Relaxed surfaces of WB (I41/amd)

Miller indices refer to the conventional cell with roughly a = 3.1 Å, c = 16.9 Å. A slab's termination, or an adsorbate's site, needn't be the most stable one. Unless it was free, the lattice is the bulk crystal's, which may come from another functional.

A (112) slab (20 B and 20 W atoms), relaxed in r2SCAN:
40
Lattice="4.4255 0 0 0 8.7305 0 0 0 24.1049" pbc="T T F"
B 3.891 0.701 7.388
B 2.747 5.066 7.388
B 1.705 3.66 7.612
B 0.508 8.025 7.612
W 1.661 1.296 7.723
W 0.552 5.661 7.723
W 3.888 3.036 8.007
W 2.75 7.401 8.007
B 1.678 0.063 9.535
B 0.535 4.428 9.535
W 3.903 0.736 9.744
W 2.735 5.101 9.744
W 1.674 2.463 10.085
W 0.539 6.828 10.085
B 3.884 3.132 10.276
B 2.754 7.497 10.276
B 2.769 3.883 11.671
B 3.869 8.248 11.671
W 1.654 0.198 11.818
W 0.559 4.563 11.818
W 3.867 1.924 12.287
W 2.772 6.289 12.287
B 1.657 2.604 12.434
B 0.556 6.97 12.434
B 0.541 3.355 13.829
B 1.672 7.72 13.829
W 2.752 4.024 14.02
W 3.887 8.389 14.02
W 1.69 1.386 14.36
W 0.522 5.752 14.36
B 3.891 2.059 14.57
B 2.748 6.424 14.57
W 0.537 3.451 16.098
W 1.676 7.816 16.098
W 3.873 0.826 16.382
W 2.765 5.191 16.382
B 2.72 2.827 16.493
B 3.918 7.192 16.493
B 1.678 1.421 16.717
B 0.535 5.786 16.717

A (105) slab (20 B and 20 W atoms), relaxed in r2SCAN:
40
Lattice="3.1293 0 0 -1.5647 11.5121 0 0 0 25.7876" pbc="T T F"
B 0.782 3.718 7.597
B -0.782 8.997 7.94
B 0.782 9.651 7.982
W -0.782 11.266 8.137
W 2.347 2.177 8.155
W 2.347 5.004 8.58
W 0.782 7.433 8.625
B 0.782 3.475 9.327
B 0.782 1.634 9.721
B -0.782 6.9 10.197
W -0.782 9.255 10.265
W 2.347 0.073 10.365
W 2.347 2.934 10.902
W 0.782 5.3 10.896
B 0.783 7.674 10.897
B 0.782 1.371 11.574
B -0.782 11.048 11.98
B 2.347 4.74 12.548
W -0.782 7.09 12.527
W 0.782 9.468 12.581
W 2.347 0.797 13.206
B 0.782 5.524 13.24
W 0.782 3.175 13.261
B -0.782 10.728 13.807
B -0.782 8.894 14.214
B 2.347 2.591 14.891
W 2.347 4.964 14.892
W 0.782 7.331 14.886
W 0.783 10.192 15.422
W 0.782 1.01 15.522
B 0.782 3.365 15.591
B -0.782 8.63 16.066
B -0.782 6.79 16.461
W 2.347 2.832 17.162
W 0.782 5.261 17.208
W 0.782 8.088 17.633
W -0.783 10.511 17.65
B 2.347 0.614 17.806
B 0.782 1.268 17.848
B -0.782 6.546 18.19
